Relaxed point defects in Th2YSeCuO5 (P4/nmm)

Each is one defect in a periodic cell, named by the atoms that it adds and removes. Nearby atoms may have rearranged, and its site needn't be the most stable one. Unless it was free, the lattice is the bulk crystal's, which may come from another functional.

O in place of one Cu atom (Cu9O51Se10Th20Y10, charge -3), loosely relaxed in r2SCAN:
100
Lattice="7.8714 -3.9357 0 3.9357 7.8714 0 3.9357 0 19.8541" pbc="T T T"
O 6.905 -2.935 0.017
O 4.937 -0.969 0.01
O 8.874 -0.97 0.001
O 2.968 1.001 0.006
O 4.935 2.968 0.001
O 8.874 2.968 0.004
O 6.904 4.935 0.006
O 4.936 6.902 0.009
Th 1.002 0.994 1.428
Th 4.937 0.992 1.423
Th 8.873 0.996 1.425
Th 4.932 4.932 1.426
Th 8.87 4.933 1.428
O 6.904 -2.945 2.815
O 4.933 -0.976 2.793
O 8.873 -0.98 2.791
O 2.966 0.985 2.793
O 6.906 0.983 2.786
O 10.838 0.991 2.791
O 4.931 2.957 2.789
O 8.876 2.962 2.797
O 6.898 4.929 2.789
O 4.929 6.897 2.813
Th 2.968 2.949 4.25
Th 6.899 2.954 4.232
Th 2.96 -0.98 4.254
Th 6.906 -0.991 4.252
Th 10.841 2.955 4.271
O 4.935 -1.004 5.551
O 8.869 -0.967 5.574
O 3 0.972 5.572
O 6.882 0.996 5.558
O 10.84 0.98 5.562
O 8.854 2.941 5.584
O 4.945 2.961 5.575
O 6.901 4.905 5.569
O 10.826 4.91 5.63
O 4.931 6.869 5.633
Y 8.85 0.965 6.744
Y 8.886 -2.946 6.831
Y 4.938 0.961 6.758
Y 4.945 4.915 6.765
Y 8.86 4.923 6.764
Se 3.131 2.961 8.204
Se 6.823 -0.754 8.291
Se 7.104 6.746 8.305
Se 10.526 2.57 8.429
Se 6.821 2.995 8.37
O 8.601 -3.204 8.89
Cu 12.804 2.742 9.517
Cu 10.604 4.866 9.511
Cu 9.771 -1.938 9.912
Cu 5.014 -0.99 9.96
Cu 6.793 1.043 9.957
Cu 8.673 3.01 10.007
Cu 6.863 4.947 9.964
Cu 10.672 0.543 10.136
Cu 4.813 2.888 10.083
Se 8.975 4.943 11.5
Se 4.921 5.034 11.463
Se 4.93 0.968 11.577
Se 8.76 1.022 11.551
Se 8.919 -2.862 11.846
Y 6.948 -0.951 13.108
Y 10.8 -0.996 13.09
Y 6.904 2.957 13.096
Y 10.846 3.005 13.098
Y 6.888 6.962 13.109
O 10.842 1.024 14.236
O 4.939 2.979 14.25
O 6.902 4.951 14.234
O 10.868 -2.93 14.345
O 4.941 -0.958 14.262
O 6.916 1.023 14.297
O 8.874 2.996 14.266
O 12.81 2.971 14.298
O 10.83 4.945 14.308
O 8.874 -0.925 14.353
Th 4.949 1.01 15.632
Th 8.885 1.023 15.633
Th 12.807 1.002 15.604
Th 8.865 4.955 15.618
Th 12.808 4.95 15.643
O 6.899 4.943 17.048
O 10.842 -2.93 17.091
O 8.877 -0.958 17.091
O 6.914 1.009 17.076
O 10.848 1.008 17.051
O 4.939 2.973 17.055
O 8.875 2.986 17.064
O 12.809 2.976 17.068
O 10.841 4.946 17.073
O 8.874 6.913 17.064
Th 6.908 -0.964 18.457
Th 10.84 -0.964 18.456
Th 6.905 2.974 18.452
Th 10.843 2.974 18.453
Th 14.775 2.972 18.453
O 10.841 1.003 19.851
O 6.904 4.936 19.852

O in place of one Cu atom (Cu9O51Se10Th20Y10, charge -2, atomic moments summing to 0.9 μB), loosely relaxed in r2SCAN:
100
Lattice="7.8714 -3.9357 0 3.9357 7.8714 0 3.9357 0 19.8541" pbc="T T T"
O 6.906 -2.936 0.019
O 4.939 -0.971 0.012
O 8.876 -0.97 0.006
O 2.967 1.002 0.01
O 6.907 1.002 0.001
O 4.937 2.967 0.005
O 8.875 2.966 0.007
O 2.97 4.935 0.001
O 6.906 4.935 0.007
O 4.937 6.901 0.013
Th 0.999 0.993 1.425
Th 4.937 0.99 1.418
Th 8.874 0.993 1.422
Th 4.933 4.929 1.422
Th 8.871 4.93 1.425
O 6.902 -2.951 2.82
O 4.932 -0.979 2.797
O 8.872 -0.982 2.804
O 2.965 0.984 2.803
O 6.905 0.979 2.792
O 10.838 0.987 2.802
O 4.93 2.954 2.799
O 8.873 2.956 2.803
O 6.898 4.927 2.794
O 4.928 6.894 2.817
Th 2.961 -0.98 4.24
Th 6.902 -0.995 4.241
Th 2.966 2.946 4.248
Th 6.898 2.948 4.225
Th 10.833 2.948 4.258
O 4.93 -1.002 5.554
O 8.868 -0.978 5.595
O 2.983 0.973 5.594
O 6.887 0.987 5.564
O 10.836 0.974 5.581
O 4.941 2.949 5.591
O 8.85 2.937 5.592
O 6.896 4.903 5.568
O 10.823 4.905 5.63
O 4.926 6.866 5.63
Y 8.843 0.965 6.732
Y 4.958 4.91 6.735
Y 8.849 4.926 6.745
Y 8.868 -2.962 6.782
Y 4.941 0.945 6.751
Se 6.818 -0.763 8.303
Se 3.115 2.951 8.253
Se 7.092 6.748 8.313
Se 10.547 2.625 8.433
Se 6.829 2.982 8.379
O 8.611 -3.215 8.921
Cu 12.782 2.732 9.458
Cu 10.577 4.896 9.46
Cu 9.681 -1.936 9.882
Cu 4.994 -0.978 9.981
Cu 6.806 1.03 9.983
Cu 8.671 2.975 10.024
Cu 6.895 4.944 9.972
Cu 10.658 0.574 10.086
Cu 4.843 2.915 10.056
Se 4.917 5.05 11.438
Se 8.798 0.986 11.537
Se 8.978 4.934 11.494
Se 4.911 0.998 11.554
Se 8.92 -2.848 11.841
Y 10.815 -0.986 13.133
Y 6.946 -0.948 13.122
Y 6.908 2.966 13.105
Y 10.845 3.003 13.117
Y 6.901 6.96 13.118
O 10.848 1.028 14.243
O 6.906 4.955 14.23
O 10.87 -2.925 14.341
O 4.944 -0.953 14.258
O 6.921 1.027 14.284
O 4.948 2.986 14.251
O 8.876 2.996 14.261
O 12.815 2.978 14.286
O 10.837 4.95 14.301
O 8.879 -0.925 14.351
Th 4.954 1.013 15.639
Th 8.885 1.025 15.641
Th 12.815 1.01 15.614
Th 8.871 4.957 15.623
Th 12.811 4.95 15.653
O 6.905 4.946 17.047
O 10.846 -2.928 17.089
O 8.879 -0.958 17.091
O 6.917 1.01 17.072
O 10.851 1.009 17.053
O 4.943 2.977 17.055
O 8.878 2.987 17.063
O 12.812 2.977 17.067
O 10.844 4.947 17.071
O 8.877 6.915 17.061
Th 6.908 -0.963 18.458
Th 10.845 -0.965 18.457
Th 6.908 2.974 18.451
Th 10.844 2.974 18.454
Th 14.779 2.972 18.454

O in place of one Th atom (Cu10O51Se10Th19Y10, charge -4), loosely relaxed in r2SCAN:
100
Lattice="7.8714 -3.9357 0 3.9357 7.8714 0 3.9357 0 19.8541" pbc="T T T"
O 4.957 3.024 0.011
O 2.976 4.899 0.012
O 6.949 4.909 0.043
O 4.909 -0.892 0.125
O 8.844 2.776 0.081
Th 8.832 0.881 1.427
Th 4.833 1.018 1.434
Th 4.927 5.008 1.425
Th 8.879 4.906 1.472
O 4.902 -0.992 2.841
O 6.807 0.994 2.826
O 10.809 0.987 2.796
O 8.822 2.883 2.849
O 4.93 3.046 2.839
O 6.954 4.906 2.831
O 6.71 -2.977 2.974
O 8.826 -0.833 3.002
O 3.115 1.013 2.999
O 4.936 6.721 2.989
Th 6.891 -1.026 4.175
Th 2.926 -0.938 4.184
Th 2.912 2.94 4.178
Th 6.876 2.946 4.185
Th 10.853 2.969 4.167
O 6.888 0.986 5.643
O 10.818 0.987 5.647
O 8.846 2.957 5.648
O 6.875 4.916 5.643
O 4.913 -0.982 5.665
O 8.849 -0.993 5.723
O 2.934 0.99 5.724
O 4.919 2.945 5.653
O 10.828 4.917 5.709
O 4.917 6.902 5.719
Y 4.915 0.984 6.702
Y 8.851 0.986 6.697
Y 4.913 4.922 6.694
Y 8.847 4.919 6.694
Y 8.845 -2.949 6.757
Se 6.887 -0.966 8.423
Se 10.85 -0.975 8.428
Se 10.827 2.94 8.418
Se 6.904 2.955 8.409
Se 6.911 6.875 8.429
Cu 8.867 -0.975 9.931
Cu 2.987 0.982 9.944
Cu 12.801 2.947 9.935
Cu 10.855 4.919 9.921
Cu 4.935 -0.991 9.967
Cu 6.928 0.998 9.957
Cu 10.857 0.985 9.957
Cu 4.942 2.96 9.958
Cu 8.864 2.956 9.95
Cu 6.929 4.91 9.953
Se 8.877 -2.948 11.486
Se 4.959 0.986 11.494
Se 8.899 0.983 11.505
Se 4.964 4.932 11.505
Se 8.903 4.909 11.509
Y 6.96 -0.997 13.147
Y 10.868 -0.984 13.137
Y 6.953 2.963 13.137
Y 6.943 6.882 13.14
Y 10.885 2.958 13.16
O 10.868 -2.954 14.161
O 4.985 -0.998 14.196
O 8.914 -0.988 14.242
O 6.963 0.987 14.185
O 10.872 0.988 14.23
O 4.975 2.96 14.185
O 8.915 2.959 14.233
O 12.849 2.954 14.232
O 6.945 4.919 14.235
O 10.89 4.915 14.249
Th 4.982 0.981 15.631
Th 8.895 0.995 15.684
Th 12.841 0.979 15.664
Th 8.924 4.917 15.69
Th 12.872 4.919 15.711
O 10.957 -2.96 16.873
O 8.901 -0.954 17.023
O 6.92 0.987 16.971
O 10.871 0.997 17.031
O 12.837 2.924 17.018
O 4.954 2.965 16.96
O 8.914 2.953 17.037
O 6.938 4.916 17.025
O 8.914 6.871 16.975
O 10.89 4.913 17.053
Th 10.86 -0.935 18.476
Th 6.879 2.924 18.522
Th 14.824 2.887 18.475
Th 10.877 2.964 18.544
Th 6.917 -0.947 18.553
O 13.566 4.895 18.965
O 12.773 -0.819 19.685
O 7.031 1.021 19.712
O 8.885 6.724 19.696
O 10.859 -2.968 19.828
O 10.749 0.996 19.84

Se in place of one Y atom (Cu10O50Se11Th20Y9, charge -3), loosely relaxed in r2SCAN:
100
Lattice="7.8714 -3.9357 0 3.9357 7.8714 0 3.9357 0 19.8541" pbc="T T T"
O 4.921 -0.985 0.002
O 6.883 0.989 0.002
O 2.951 4.918 0.01
O 6.892 4.912 0.005
Th 0.985 0.983 1.424
Th 4.908 0.995 1.47
Th 8.847 0.984 1.461
Th 4.925 4.918 1.461
Th 8.87 4.906 1.469
O 8.847 -1.009 2.629
O 4.928 6.91 2.633
O 6.877 -2.965 2.798
O 4.919 -0.986 2.809
O 2.963 0.995 2.799
O 6.862 0.992 2.818
O 10.823 0.984 2.833
O 8.859 2.937 2.829
O 4.916 2.966 2.829
O 6.912 4.91 2.818
Th 2.937 -1.001 4.264
Th 6.901 -0.967 4.261
Th 6.888 2.95 4.306
Th 10.882 2.912 4.294
Th 2.893 2.992 4.293
O 8.805 -0.062 4.983
O 4.97 5.984 5.002
O 3.072 0.984 5.597
O 10.706 4.923 5.6
O 4.918 -0.984 5.664
O 6.731 1.071 5.716
O 8.882 2.943 5.667
O 4.895 2.96 5.666
O 7.043 4.829 5.714
Se 8.849 -2.944 5.827
O 10.824 0.982 5.883
Y 4.88 0.976 6.808
Y 8.829 1.061 6.766
Y 4.947 4.84 6.769
Y 8.894 4.928 6.806
Se 6.905 -0.949 8.405
Se 6.87 6.853 8.405
Se 10.824 -1.014 8.457
Se 6.891 2.95 8.498
Se 10.824 2.973 8.46
Cu 4.92 -0.983 9.866
Cu 8.844 -0.991 9.946
Cu 2.946 0.948 9.915
Cu 6.819 0.949 9.948
Cu 10.82 0.98 9.882
Cu 12.805 2.95 9.947
Cu 6.962 4.952 9.949
Cu 10.829 4.953 9.911
Cu 8.898 2.914 9.976
Cu 4.876 2.992 9.975
Se 8.855 -2.956 11.533
Se 4.898 0.976 11.545
Se 8.845 0.964 11.546
Se 4.932 4.937 11.546
Se 8.886 4.924 11.549
Y 6.889 -0.984 13.114
Y 10.82 -0.985 13.112
Y 6.889 2.952 13.114
Y 10.827 2.95 13.113
Y 6.89 6.885 13.113
O 4.922 -0.987 14.25
O 4.919 2.954 14.242
O 10.822 -2.952 14.253
O 8.855 -0.985 14.257
O 6.888 0.985 14.252
O 10.824 0.984 14.255
O 8.857 2.949 14.253
O 12.793 2.952 14.256
O 6.891 4.917 14.256
O 10.825 4.916 14.256
Th 4.921 0.982 15.637
Th 8.855 0.983 15.645
Th 12.792 0.983 15.64
Th 8.858 4.919 15.643
Th 12.792 4.918 15.644
O 10.824 -2.953 17.04
O 8.856 -0.985 17.04
O 6.889 0.984 17.04
O 10.824 0.984 17.046
O 12.789 2.949 17.044
O 4.919 2.952 17.015
O 8.86 2.951 17.042
O 6.888 4.918 17.047
O 10.825 4.917 17.049
O 8.858 6.886 17.019
Th 6.891 -0.988 18.475
Th 10.82 -0.981 18.475
Th 10.823 2.95 18.483
Th 14.762 2.948 18.471
Th 6.886 2.952 18.471
O 10.817 -2.955 19.836
O 12.789 -0.966 19.771
O 6.896 0.984 19.836
O 12.793 2.951 19.85
O 8.859 6.866 19.773
O 8.855 2.951 19.851

Se in place of one Y atom (Cu10O50Se11Th20Y9, charge -5), loosely relaxed in r2SCAN:
100
Lattice="7.8714 -3.9357 0 3.9357 7.8714 0 3.9357 0 19.8541" pbc="T T T"
O 4.921 3.019 -0.002
Th 0.993 1.079 1.401
Th 4.903 1.043 1.468
Th 8.828 1.048 1.455
Th 8.886 4.961 1.452
Th 4.929 4.995 1.58
O 4.93 7.06 2.635
O 6.907 -2.888 2.661
O 8.837 -0.917 2.727
O 10.744 1.023 2.712
O 2.938 1.07 2.665
O 6.981 4.949 2.728
O 4.912 -0.923 2.803
O 6.875 1.063 2.804
O 4.932 2.978 2.793
O 8.859 2.997 2.814
Th 6.884 -0.958 4.273
Th 2.926 -0.946 4.269
Th 10.863 2.944 4.264
Th 2.971 3.064 4.298
Th 6.852 3.067 4.325
O 4.931 5.327 4.394
O 3.393 1.099 5.231
O 10.373 4.944 5.236
O 8.831 -0.751 5.432
O 6.809 1.031 5.645
O 4.906 -0.943 5.739
O 8.798 2.882 5.679
O 7.052 4.955 5.738
O 10.722 1.036 5.798
O 4.995 3.001 5.758
Se 12.808 3.864 6.288
Y 4.936 5.025 6.599
Y 4.875 1.007 6.735
Y 8.779 0.954 6.754
Y 8.932 4.926 6.756
Se 6.903 -1.009 8.421
Se 10.826 -1.038 8.415
Se 6.867 2.935 8.509
Se 10.668 2.895 8.616
Se 7.002 6.762 8.633
Cu 8.866 -1.045 9.884
Cu 6.805 0.921 9.92
Cu 2.948 0.956 9.906
Cu 12.769 2.94 9.893
Cu 4.857 2.993 9.937
Cu 10.873 4.925 9.947
Cu 5.027 -1.036 10.034
Cu 10.772 0.872 9.954
Cu 8.761 2.795 10.083
Cu 6.985 4.824 10.095
Se 8.871 -2.96 11.561
Se 8.804 0.878 11.603
Se 4.919 1.009 11.578
Se 4.908 4.929 11.568
Se 8.926 4.88 11.633
Y 6.893 -0.965 13.118
Y 10.823 -0.965 13.113
Y 6.883 2.968 13.113
Y 10.83 2.969 13.112
Y 6.896 6.905 13.099
O 10.826 -2.934 14.239
O 6.889 4.939 14.247
O 4.922 -0.963 14.252
O 8.858 -0.967 14.273
O 6.887 1.005 14.257
O 10.825 1.003 14.252
O 4.92 2.977 14.256
O 8.858 2.965 14.26
O 12.799 2.972 14.253
O 10.834 4.932 14.262
Th 4.924 1.013 15.642
Th 8.851 1.014 15.648
Th 12.794 1.016 15.644
Th 8.859 4.95 15.638
Th 12.798 4.941 15.648
O 10.829 -2.913 17.006
O 8.857 -0.951 17.034
O 6.889 1.027 17.014
O 10.819 1.028 17.027
O 4.921 2.994 17.019
O 8.861 2.994 17.039
O 12.788 2.984 17.036
O 6.894 4.958 17.02
O 10.824 4.956 17.03
O 8.86 6.918 17.015
Th 6.885 -0.946 18.483
Th 10.816 -0.934 18.462
Th 6.905 3.017 18.485
Th 10.812 3.013 18.5
Th 14.77 2.982 18.479
O 10.822 -2.898 19.755
O 8.859 -0.935 19.835
O 12.787 -0.895 19.78
O 6.904 1.044 19.768
O 10.806 1.039 19.821
O 12.789 3.005 19.83
O 6.893 4.98 19.822
O 10.824 4.973 19.827
O 8.863 6.935 19.781

Se in place of one Y atom (Cu10O50Se11Th20Y9, charge -4, atomic moments summing to 0.7 μB), loosely relaxed in r2SCAN:
100
Lattice="7.8714 -3.9357 0 3.9357 7.8714 0 3.9357 0 19.8541" pbc="T T T"
O 4.917 3.009 0.003
Th 8.832 1.029 1.446
Th 0.987 1.062 1.392
Th 8.872 4.954 1.441
Th 4.897 1.031 1.461
Th 4.918 4.981 1.534
O 4.919 7.044 2.622
O 6.89 -2.904 2.691
O 8.832 -0.941 2.725
O 10.752 1.002 2.743
O 2.938 1.056 2.719
O 6.957 4.929 2.743
O 4.886 -0.942 2.808
O 6.868 1.04 2.804
O 4.92 2.979 2.802
O 8.863 2.979 2.815
Th 2.901 -0.979 4.249
Th 10.858 2.931 4.246
Th 6.875 -0.989 4.269
Th 2.937 3.007 4.296
Th 6.859 3.024 4.299
O 4.932 5.453 4.475
O 10.466 4.908 5.325
O 8.817 -0.762 5.425
O 3.234 1.03 5.37
O 6.8 1.013 5.635
O 4.9 -0.968 5.689
O 8.804 2.871 5.651
O 4.953 2.959 5.696
O 7.033 4.923 5.73
O 10.728 1.019 5.786
Se 12.808 3.978 6.426
Y 4.926 4.965 6.614
Y 8.777 0.939 6.746
Y 4.872 0.978 6.736
Y 8.917 4.911 6.754
Se 6.896 -0.991 8.433
Se 10.85 -1.02 8.424
Se 10.703 2.927 8.544
Se 6.89 2.95 8.478
Se 7.044 6.803 8.615
Cu 12.791 2.927 9.836
Cu 8.878 -1.02 9.889
Cu 6.82 0.948 9.925
Cu 10.808 0.913 9.925
Cu 2.992 0.978 9.945
Cu 4.891 2.978 9.944
Cu 10.872 4.917 9.95
Cu 5.04 -1.01 10.075
Cu 8.778 2.866 10.061
Cu 6.954 4.845 10.072
Se 8.881 -2.954 11.535
Se 8.841 0.924 11.565
Se 4.942 1.032 11.588
Se 8.923 4.889 11.612
Se 4.921 4.952 11.553
Y 6.902 -0.955 13.11
Y 10.826 -0.953 13.108
Y 6.887 2.98 13.114
Y 10.834 2.98 13.111
Y 6.893 6.918 13.102
O 10.826 -2.923 14.238
O 4.927 -0.955 14.241
O 10.828 1.014 14.249
O 6.891 4.951 14.246
O 8.862 -0.955 14.261
O 6.894 1.013 14.253
O 4.922 2.987 14.253
O 8.862 2.976 14.256
O 12.8 2.982 14.254
O 10.837 4.944 14.257
Th 4.924 1.019 15.636
Th 8.855 1.021 15.643
Th 12.793 1.021 15.641
Th 12.799 4.95 15.642
Th 8.862 4.956 15.633
O 10.828 -2.912 17.012
O 8.856 -0.947 17.034
O 6.889 1.028 17.022
O 10.821 1.029 17.031
O 4.921 2.995 17.02
O 8.859 2.996 17.041
O 12.788 2.989 17.039
O 6.893 4.959 17.025
O 10.825 4.958 17.033
O 8.859 6.923 17.01
Th 6.88 -0.946 18.474
Th 10.816 -0.934 18.455
Th 6.9 3.01 18.473
Th 10.811 3.005 18.487
Th 14.77 2.984 18.468
O 10.818 -2.902 19.773
O 8.855 -0.94 19.839
O 12.786 -0.905 19.784
O 6.901 1.039 19.791
O 10.803 1.033 19.83
O 12.787 2.996 19.835
O 6.89 4.972 19.832
O 10.819 4.965 19.831
O 8.858 6.926 19.774

Se in place of one Cu atom (Cu9O50Se11Th20Y10, charge +1), loosely relaxed in r2SCAN:
100
Lattice="7.8714 -3.9357 0 3.9357 7.8714 0 3.9357 0 19.8541" pbc="T T T"
Th 0.987 0.98 1.381
Th 4.922 0.983 1.383
Th 8.858 0.984 1.378
Th 4.918 4.918 1.378
Th 8.856 4.923 1.377
O 6.889 -2.952 2.797
O 4.922 -0.985 2.799
O 8.854 -0.988 2.8
O 2.951 0.981 2.803
O 6.89 0.98 2.784
O 10.822 0.98 2.786
O 4.918 2.952 2.79
O 8.859 2.954 2.79
O 6.888 4.925 2.784
O 4.918 6.886 2.8
Th 2.948 -0.984 4.178
Th 6.894 -0.992 4.169
Th 2.944 2.946 4.173
Th 6.893 2.96 4.153
Th 10.822 2.951 4.171
O 4.917 -1.003 5.594
O 8.861 -0.992 5.617
O 2.942 0.979 5.624
O 6.927 0.985 5.556
O 10.806 0.989 5.561
O 4.914 2.953 5.575
O 8.854 2.964 5.59
O 6.883 4.912 5.567
O 10.825 4.918 5.604
O 4.918 6.896 5.609
Y 4.971 0.978 6.599
Y 4.895 4.909 6.642
Y 8.83 -2.946 6.68
Y 8.849 1.006 6.666
Y 8.841 4.907 6.678
Se 6.845 -0.967 8.405
Se 10.816 2.93 8.374
Se 6.835 2.958 8.39
Se 10.733 -0.572 8.475
Se 6.759 6.396 8.493
Se 3.411 0.914 8.982
Cu 6.942 1.022 9.921
Cu 8.847 2.975 9.896
Cu 10.872 4.918 9.863
Cu 4.888 -0.962 10.047
Cu 4.847 2.873 10.025
Cu 8.768 -0.873 10.051
Cu 10.759 1.166 10.144
Cu 12.653 2.937 10.113
Cu 6.867 4.691 10.203
Se 8.837 -2.908 11.473
Se 8.901 4.91 11.476
Se 5.023 0.954 11.587
Se 8.812 1.073 11.554
Se 4.871 4.862 11.562
Y 6.914 -0.994 13.161
Y 10.821 -0.99 13.157
Y 6.906 2.938 13.18
Y 10.838 2.984 13.159
Y 6.886 6.903 13.153
O 10.827 -2.953 14.249
O 4.922 -0.983 14.232
O 8.87 -0.982 14.249
O 10.827 0.99 14.244
O 4.921 2.94 14.246
O 12.799 2.959 14.242
O 6.89 4.927 14.235
O 6.906 0.978 14.277
O 8.866 2.965 14.257
O 10.823 4.927 14.269
Th 4.929 0.983 15.649
Th 12.795 0.983 15.641
Th 8.857 4.925 15.649
Th 8.865 0.989 15.653
Th 12.794 4.921 15.653
O 10.827 -2.952 17.044
O 8.861 -0.982 17.045
O 10.831 0.984 17.043
O 4.923 2.953 17.04
O 8.859 2.954 17.047
O 12.794 2.951 17.039
O 6.888 4.921 17.038
O 10.827 4.923 17.05
O 8.857 6.889 17.04
O 6.892 0.984 17.054
Th 6.889 -0.983 18.445
Th 10.829 -0.985 18.443
Th 6.89 2.952 18.442
Th 10.827 2.955 18.443
Th 14.76 2.952 18.442
O 10.826 -2.952 19.847
O 8.859 -0.983 19.846
O 12.793 -0.985 19.848
O 10.825 0.983 19.842
O 8.857 2.951 19.845
O 12.794 2.952 19.844
O 6.889 4.92 19.84
O 10.825 4.92 19.845
O 8.856 6.887 19.846
O 6.889 0.984 19.851

Se in place of one Th atom (Cu10O50Se11Th19Y10, charge -2), relaxed in r2SCAN:
100
Lattice="7.8714 -3.9357 0 3.9357 7.8714 0 3.9357 0 19.8541" pbc="T T T"
O 8.856 2.926 0.001
O 4.951 3.006 -0.001
O 2.907 4.896 0.011
O 6.952 4.902 0.007
Se 8.032 -2.136 1.431
Th 4.877 0.981 1.404
Th 8.844 0.999 1.4
Th 8.854 4.919 1.401
Th 4.926 4.978 1.406
O 4.943 -1.029 2.825
O 10.768 0.949 2.806
O 6.886 0.994 2.841
O 8.868 2.935 2.81
O 4.954 3.004 2.813
O 6.954 4.902 2.802
O 6.898 -3.015 2.881
O 8.884 -0.995 2.865
O 3.166 0.982 2.971
O 4.925 6.673 2.988
Th 2.931 -0.96 4.182
Th 6.861 -0.971 4.234
Th 2.985 2.906 4.194
Th 10.872 2.908 4.21
Th 6.897 2.961 4.194
O 4.926 -0.978 5.642
O 8.848 -0.981 5.626
O 6.889 0.978 5.636
O 10.845 0.966 5.639
O 4.938 2.937 5.633
O 8.859 2.938 5.631
O 6.891 4.912 5.625
O 10.816 4.926 5.634
O 2.941 0.988 5.695
O 4.919 6.899 5.705
Y 8.847 -2.943 6.733
Y 4.916 0.983 6.727
Y 8.868 0.975 6.705
Y 4.936 4.915 6.719
Y 8.855 4.909 6.703
Se 6.889 -0.983 8.392
Se 10.829 -0.974 8.394
Se 6.889 2.949 8.391
Se 10.813 2.951 8.393
Se 6.9 6.874 8.4
Cu 4.922 -0.995 9.944
Cu 8.856 -0.989 9.937
Cu 2.958 0.987 9.915
Cu 6.898 0.983 9.937
Cu 10.83 0.985 9.936
Cu 8.854 2.949 9.939
Cu 12.788 2.944 9.918
Cu 4.925 2.954 9.942
Cu 6.892 4.913 9.939
Cu 10.826 4.922 9.93
Se 8.86 -2.96 11.477
Se 4.92 0.984 11.478
Se 8.862 0.979 11.488
Se 4.923 4.924 11.49
Se 8.864 4.91 11.49
Y 6.891 -0.988 13.124
Y 10.822 -0.985 13.13
Y 10.829 2.948 13.136
Y 6.89 2.952 13.126
Y 6.887 6.884 13.129
O 10.818 -2.954 14.213
O 4.922 -0.99 14.199
O 8.856 -0.988 14.226
O 6.891 0.982 14.198
O 10.826 0.981 14.225
O 8.858 2.95 14.223
O 12.794 2.948 14.23
O 4.921 2.955 14.216
O 6.889 4.918 14.223
O 10.829 4.916 14.224
Th 4.918 0.985 15.632
Th 8.851 0.982 15.641
Th 8.863 4.919 15.644
Th 12.798 0.977 15.655
Th 12.792 4.913 15.656
O 10.819 -2.946 17.009
O 8.864 -0.979 17.023
O 6.877 0.988 16.969
O 10.825 0.976 17.024
O 8.874 2.939 17.024
O 12.791 2.942 17.025
O 4.91 2.951 17.018
O 6.904 4.902 17.017
O 10.824 4.915 17.026
O 8.852 6.898 16.963
Th 10.803 -0.978 18.446
Th 6.868 -0.958 18.494
Th 6.915 2.911 18.478
Th 14.803 2.913 18.464
Th 10.828 2.96 18.469
O 7.094 0.987 19.701
O 8.863 6.684 19.686
O 10.797 -3.018 19.766
O 12.823 -0.962 19.784
O 10.811 0.997 19.828
O 8.872 -1.021 19.85

Se in place of one Th atom (Cu10O50Se11Th19Y10, charge -4), loosely relaxed in r2SCAN:
100
Lattice="7.8714 -3.9357 0 3.9357 7.8714 0 3.9357 0 19.8541" pbc="T T T"
O 2.904 4.847 0.031
O 7.05 4.844 0.054
Se 7.957 -3.773 1.423
Th 8.826 0.902 1.406
Th 4.83 1.01 1.397
Th 4.904 4.985 1.362
Th 8.903 4.89 1.47
O 4.85 -0.893 2.71
O 6.769 0.999 2.837
O 10.821 0.999 2.816
O 8.754 2.819 2.783
O 4.92 3.046 2.779
O 6.901 4.948 2.805
O 8.782 -0.823 2.993
O 3.091 1.048 2.973
O 4.941 6.854 2.956
O 9.948 4.964 3.574
Th 2.976 -0.914 4.171
Th 6.872 -0.944 4.246
Th 2.901 2.967 4.164
Th 6.866 2.978 4.151
Th 10.789 2.978 4.204
O 10.811 1.022 5.649
O 4.915 2.987 5.617
O 8.843 2.958 5.639
O 6.887 4.945 5.608
O 8.854 -0.957 5.723
O 4.914 -0.915 5.663
O 2.952 1.02 5.692
O 6.881 1.031 5.659
O 4.933 6.917 5.669
O 10.896 4.936 5.874
Y 8.868 4.945 6.644
Y 4.909 1.049 6.706
Y 8.852 1.008 6.71
Y 4.927 4.962 6.663
Y 8.893 -2.936 6.779
Se 10.852 -0.955 8.41
Se 6.881 -0.922 8.436
Se 10.83 2.934 8.424
Se 6.896 2.993 8.389
Se 6.91 6.89 8.4
Cu 8.871 -0.965 9.922
Cu 2.97 0.994 9.909
Cu 6.911 1.034 9.946
Cu 4.941 2.98 9.944
Cu 8.847 2.963 9.937
Cu 12.814 2.959 9.924
Cu 6.904 4.937 9.943
Cu 10.847 4.935 9.885
Cu 4.919 -0.968 9.962
Cu 10.847 0.998 9.954
Se 8.871 -2.94 11.469
Se 4.927 1.018 11.478
Se 8.882 0.994 11.494
Se 4.949 4.943 11.497
Se 8.885 4.917 11.478
Y 6.929 -0.981 13.119
Y 10.846 -0.97 13.122
Y 6.921 2.969 13.121
Y 10.854 2.965 13.137
Y 6.917 6.884 13.114
O 4.952 -0.986 14.123
O 10.844 -2.947 14.179
O 8.889 -0.977 14.205
O 6.926 0.998 14.17
O 10.851 0.998 14.209
O 4.946 2.976 14.17
O 8.886 2.965 14.207
O 12.823 2.956 14.207
O 6.918 4.928 14.217
O 10.858 4.926 14.211
Th 4.946 0.987 15.605
Th 8.883 1.003 15.65
Th 12.816 0.987 15.655
Th 8.887 4.935 15.661
Th 12.837 4.915 15.651
O 8.876 6.929 16.819
O 6.915 0.986 16.938
O 4.94 2.944 16.938
O 10.846 -2.958 16.984
O 8.9 -0.976 16.972
O 10.856 0.999 17.011
O 12.818 2.947 17
O 8.889 2.956 17.004
O 6.903 4.916 17.012
O 10.877 4.912 17.003
Th 6.963 -0.985 18.438
Th 10.863 -0.973 18.471
Th 6.863 2.921 18.499
Th 14.796 2.894 18.485
Th 10.85 2.965 18.504
O 8.962 6.215 19.248
O 10.786 -2.953 19.73
O 12.759 -0.841 19.675
O 7.037 0.958 19.67
O 8.906 -1.016 19.824
O 10.764 1.015 19.845
O 12.819 2.874 19.81
O 8.868 3.022 19.833
